Relaxed structures from a DFT study of CH2CHCHCH2 adsorbed on Ru(0001)

They can include metastable forms and reference structures, such as a clean host or a free molecule. Learned potentials proposed many of the starting structures, and made any amorphous part.

A slab (C4H6Ru64), relaxed in rev-vdW-DF2 with the first 32 atoms held:
74
Lattice="10.8425 0 0 -5.4212 9.3898 0 0 0 22.5" pbc="T T F"
Ru 0 1.565 6
Ru 2.711 1.565 6
Ru 5.421 1.565 6
Ru 8.132 1.565 6
Ru -1.355 3.912 6
Ru 1.355 3.912 6
Ru 4.066 3.912 6
Ru 6.777 3.912 6
Ru -2.711 6.26 6
Ru 0 6.26 6
Ru 2.711 6.26 6
Ru 5.421 6.26 6
Ru -4.066 8.607 6
Ru -1.355 8.607 6
Ru 1.355 8.607 6
Ru 4.066 8.607 6
Ru 1.355 0.783 8.138
Ru 4.066 0.783 8.138
Ru 6.777 0.783 8.138
Ru 9.487 0.783 8.138
Ru 0 3.13 8.138
Ru 2.711 3.13 8.138
Ru 5.421 3.13 8.138
Ru 8.132 3.13 8.138
Ru -1.355 5.477 8.138
Ru 1.355 5.477 8.138
Ru 4.066 5.477 8.138
Ru 6.777 5.477 8.138
Ru -2.711 7.825 8.138
Ru 0 7.825 8.138
Ru 2.711 7.825 8.138
Ru 5.421 7.825 8.138
Ru -4.069 8.61 10.226
Ru 0 1.573 10.269
Ru 2.725 1.559 10.28
Ru 5.424 1.56 10.273
Ru 8.144 1.558 10.272
Ru -1.34 3.912 10.276
Ru 1.369 3.909 10.277
Ru 4.075 3.908 10.265
Ru 6.785 3.912 10.278
Ru -2.703 6.259 10.265
Ru 0.012 6.259 10.276
Ru 2.72 6.255 10.266
Ru 5.429 6.262 10.268
Ru -1.35 8.593 10.252
Ru 1.362 8.603 10.272
Ru 4.078 8.602 10.274
Ru 1.338 0.801 12.341
Ru 6.821 0.79 12.317
Ru 9.469 0.792 12.327
Ru 0.01 3.135 12.329
Ru 8.141 3.135 12.328
Ru 2.707 3.152 12.326
Ru 5.448 3.152 12.324
Ru -1.347 5.458 12.325
Ru 1.366 5.482 12.334
Ru 4.069 5.476 12.33
Ru 6.781 5.453 12.323
Ru 0.034 7.819 12.333
Ru 2.723 7.824 12.326
Ru 5.412 7.811 12.345
Ru 4.116 0.813 12.426
Ru -2.707 7.819 12.389
C -3.823 8.699 14.144
H 1.418 0.424 14.312
C -2.495 8.224 14.487
C -1.341 9.118 14.489
C 4.036 1.151 14.589
H -4.672 8.142 14.585
H -0.384 8.628 14.735
H 3.105 1.633 14.902
H 4.936 1.653 14.951
H -2.399 7.286 15.043

A slab (C4H6Ru64), relaxed in rev-vdW-DF2 with the first 32 atoms held:
74
Lattice="10.8425 0 0 -5.4212 9.3898 0 0 0 22.5" pbc="T T F"
Ru 0 1.565 6
Ru 2.711 1.565 6
Ru 5.421 1.565 6
Ru 8.132 1.565 6
Ru -1.355 3.912 6
Ru 1.355 3.912 6
Ru 4.066 3.912 6
Ru 6.777 3.912 6
Ru -2.711 6.26 6
Ru 0 6.26 6
Ru 2.711 6.26 6
Ru 5.421 6.26 6
Ru -4.066 8.607 6
Ru -1.355 8.607 6
Ru 1.355 8.607 6
Ru 4.066 8.607 6
Ru 1.355 0.783 8.138
Ru 4.066 0.783 8.138
Ru 6.777 0.783 8.138
Ru 9.487 0.783 8.138
Ru 0 3.13 8.138
Ru 2.711 3.13 8.138
Ru 5.421 3.13 8.138
Ru 8.132 3.13 8.138
Ru -1.355 5.477 8.138
Ru 1.355 5.477 8.138
Ru 4.066 5.477 8.138
Ru 6.777 5.477 8.138
Ru -2.711 7.825 8.138
Ru 0 7.825 8.138
Ru 2.711 7.825 8.138
Ru 5.421 7.825 8.138
Ru 0.01 1.55 10.25
Ru 2.708 1.56 10.266
Ru 5.428 1.564 10.264
Ru 8.14 1.559 10.27
Ru -1.357 3.91 10.263
Ru 1.361 3.912 10.261
Ru 4.07 3.906 10.276
Ru 6.784 3.907 10.283
Ru -2.699 6.259 10.271
Ru 0.008 6.251 10.265
Ru 2.716 6.257 10.271
Ru 5.427 6.26 10.279
Ru -4.062 8.596 10.273
Ru -1.346 8.608 10.27
Ru 1.365 8.603 10.266
Ru 4.072 8.601 10.271
Ru 1.383 0.733 12.347
Ru 4.095 0.76 12.319
Ru 6.749 0.77 12.329
Ru 5.446 3.128 12.327
Ru -1.357 5.514 12.322
Ru 1.358 5.518 12.324
Ru 4.077 5.489 12.33
Ru 6.78 5.487 12.331
Ru -2.703 7.824 12.327
Ru 0.006 7.823 12.33
Ru 2.711 7.822 12.33
Ru 5.425 7.808 12.331
Ru 9.464 0.767 12.36
Ru 2.734 3.132 12.384
Ru 8.112 3.12 12.354
Ru -0.022 3.151 12.374
C -1.174 2.299 14.16
C 1.351 2.308 14.297
H 1.334 1.175 14.35
H 9.656 1.179 14.36
C 0.081 2.962 14.492
H 8.767 2.756 14.611
C 2.625 2.929 14.553
H 3.425 2.276 14.914
H 2.607 3.915 15.029
H 0.057 3.901 15.053

A slab (C4H6Ru64), relaxed in rev-vdW-DF2 with the first 32 atoms held:
74
Lattice="10.8425 0 0 -5.4212 9.3898 0 0 0 22.5" pbc="T T F"
Ru 0 1.565 6
Ru 2.711 1.565 6
Ru 5.421 1.565 6
Ru 8.132 1.565 6
Ru -1.355 3.912 6
Ru 1.355 3.912 6
Ru 4.066 3.912 6
Ru 6.777 3.912 6
Ru -2.711 6.26 6
Ru 0 6.26 6
Ru 2.711 6.26 6
Ru 5.421 6.26 6
Ru -4.066 8.607 6
Ru -1.355 8.607 6
Ru 1.355 8.607 6
Ru 4.066 8.607 6
Ru 1.355 0.783 8.138
Ru 4.066 0.783 8.138
Ru 6.777 0.783 8.138
Ru 9.487 0.783 8.138
Ru 0 3.13 8.138
Ru 2.711 3.13 8.138
Ru 5.421 3.13 8.138
Ru 8.132 3.13 8.138
Ru -1.355 5.477 8.138
Ru 1.355 5.477 8.138
Ru 4.066 5.477 8.138
Ru 6.777 5.477 8.138
Ru -2.711 7.825 8.138
Ru 0 7.825 8.138
Ru 2.711 7.825 8.138
Ru 5.421 7.825 8.138
Ru -1.353 8.596 10.236
Ru 0.009 1.558 10.275
Ru 2.72 1.565 10.26
Ru 5.421 1.559 10.252
Ru 8.144 1.563 10.27
Ru -1.347 3.911 10.273
Ru 1.362 3.915 10.278
Ru 4.077 3.912 10.261
Ru 6.772 3.909 10.273
Ru -2.704 6.26 10.279
Ru 0.012 6.253 10.272
Ru 2.722 6.259 10.274
Ru 5.428 6.257 10.261
Ru -4.053 8.602 10.267
Ru 1.369 8.602 10.283
Ru 4.072 8.606 10.268
Ru 1.338 0.796 12.32
Ru 6.834 0.784 12.349
Ru 9.495 0.777 12.329
Ru 0.014 3.125 12.332
Ru 2.689 3.141 12.315
Ru 8.172 3.152 12.317
Ru -1.351 5.447 12.326
Ru 1.365 5.479 12.328
Ru 4.065 5.493 12.327
Ru 6.79 5.5 12.324
Ru 2.732 7.82 12.33
Ru 5.424 7.825 12.328
Ru 4.047 0.773 12.392
Ru 5.448 3.143 12.392
Ru -2.726 7.809 12.351
Ru 0.013 7.795 12.354
C -1.189 8.77 14.153
C 5.495 1.568 14.299
H -0.225 8.191 14.341
H 6.469 0.986 14.353
C 4.29 0.795 14.502
C 5.591 2.978 14.563
H -2.04 8.216 14.593
H 6.558 3.352 14.912
H 4.729 3.452 15.043
H 3.476 1.237 15.082

A slab (C4H6Ru64), relaxed in rev-vdW-DF2 with the first 32 atoms held:
74
Lattice="10.8425 0 0 -5.4212 9.3898 0 0 0 22.5" pbc="T T F"
Ru 0 1.565 6
Ru 2.711 1.565 6
Ru 5.421 1.565 6
Ru 8.132 1.565 6
Ru -1.355 3.912 6
Ru 1.355 3.912 6
Ru 4.066 3.912 6
Ru 6.777 3.912 6
Ru -2.711 6.26 6
Ru 0 6.26 6
Ru 2.711 6.26 6
Ru 5.421 6.26 6
Ru -4.066 8.607 6
Ru -1.355 8.607 6
Ru 1.355 8.607 6
Ru 4.066 8.607 6
Ru 1.355 0.783 8.138
Ru 4.066 0.783 8.138
Ru 6.777 0.783 8.138
Ru 9.487 0.783 8.138
Ru 0 3.13 8.138
Ru 2.711 3.13 8.138
Ru 5.421 3.13 8.138
Ru 8.132 3.13 8.138
Ru -1.355 5.477 8.138
Ru 1.355 5.477 8.138
Ru 4.066 5.477 8.138
Ru 6.777 5.477 8.138
Ru -2.711 7.825 8.138
Ru 0 7.825 8.138
Ru 2.711 7.825 8.138
Ru 5.421 7.825 8.138
Ru 0.004 1.556 10.27
Ru 2.722 1.562 10.265
Ru 5.425 1.56 10.261
Ru 8.135 1.569 10.266
Ru -1.344 3.914 10.273
Ru 1.362 3.902 10.271
Ru 4.068 3.915 10.263
Ru 6.794 3.911 10.251
Ru -2.702 6.257 10.272
Ru 0.003 6.255 10.279
Ru 2.72 6.256 10.284
Ru 5.431 6.255 10.27
Ru -4.057 8.6 10.267
Ru -1.35 8.604 10.272
Ru 1.363 8.607 10.276
Ru 4.07 8.602 10.263
Ru 1.361 0.778 12.33
Ru 4.032 0.759 12.325
Ru 9.522 0.767 12.319
Ru 0.005 3.124 12.326
Ru 2.678 3.112 12.322
Ru 8.19 3.129 12.347
Ru -1.339 5.482 12.331
Ru 1.349 5.469 12.331
Ru -2.708 7.825 12.33
Ru -0.004 7.81 12.33
Ru 2.724 7.803 12.327
Ru 5.419 7.854 12.329
Ru 6.788 0.76 12.384
Ru 5.392 3.138 12.376
Ru 4.064 5.498 12.353
Ru 6.778 5.503 12.36
C 5.556 4.551 14.163
C 6.818 2.364 14.296
H 7.788 2.95 14.348
H 6.518 5.124 14.363
C 5.614 3.132 14.493
C 6.923 0.952 14.554
H 4.706 5.099 14.613
H 7.89 0.586 14.911
H 6.062 0.472 15.033
H 4.792 2.679 15.055

A slab (C4H6Ru64), relaxed in rev-vdW-DF2 with the first 32 atoms held:
74
Lattice="10.8425 0 0 -5.4212 9.3898 0 0 0 22.5" pbc="T T F"
Ru 0 1.565 6
Ru 2.711 1.565 6
Ru 5.421 1.565 6
Ru 8.132 1.565 6
Ru -1.355 3.912 6
Ru 1.355 3.912 6
Ru 4.066 3.912 6
Ru 6.777 3.912 6
Ru -2.711 6.26 6
Ru 0 6.26 6
Ru 2.711 6.26 6
Ru 5.421 6.26 6
Ru -4.066 8.607 6
Ru -1.355 8.607 6
Ru 1.355 8.607 6
Ru 4.066 8.607 6
Ru 1.355 0.783 8.138
Ru 4.066 0.783 8.138
Ru 6.777 0.783 8.138
Ru 9.487 0.783 8.138
Ru 0 3.13 8.138
Ru 2.711 3.13 8.138
Ru 5.421 3.13 8.138
Ru 8.132 3.13 8.138
Ru -1.355 5.477 8.138
Ru 1.355 5.477 8.138
Ru 4.066 5.477 8.138
Ru 6.777 5.477 8.138
Ru -2.711 7.825 8.138
Ru 0 7.825 8.138
Ru 2.711 7.825 8.138
Ru 5.421 7.825 8.138
Ru 5.432 1.554 10.235
Ru 0.008 1.564 10.267
Ru 2.711 1.559 10.28
Ru 8.133 1.56 10.268
Ru -1.349 3.906 10.274
Ru 1.357 3.91 10.269
Ru 4.079 3.908 10.253
Ru 6.782 3.914 10.259
Ru -2.704 6.262 10.277
Ru 0.006 6.257 10.274
Ru 2.73 6.257 10.272
Ru 5.425 6.259 10.262
Ru -4.062 8.606 10.273
Ru -1.353 8.601 10.271
Ru 1.364 8.608 10.279
Ru 4.075 8.604 10.262
Ru 1.342 0.776 12.331
Ru 6.797 0.769 12.348
Ru 9.49 0.783 12.328
Ru 0 3.128 12.33
Ru 2.663 3.126 12.349
Ru 8.162 3.145 12.32
Ru -1.362 5.471 12.332
Ru 1.326 5.498 12.318
Ru 6.808 5.492 12.317
Ru -2.711 7.827 12.329
Ru 0.006 7.795 12.325
Ru 2.705 7.849 12.323
Ru 5.429 7.839 12.329
Ru 4.057 0.75 12.357
Ru 5.447 3.12 12.388
Ru 4.048 5.49 12.392
C 5.271 1.732 14.156
H 4.31 1.153 14.348
C 4.005 3.917 14.306
H 3.032 3.334 14.36
C 5.212 3.146 14.499
H 6.125 1.179 14.592
C 3.907 5.328 14.566
H 2.942 5.702 14.918
H 4.771 5.803 15.042
H 6.032 3.594 15.068
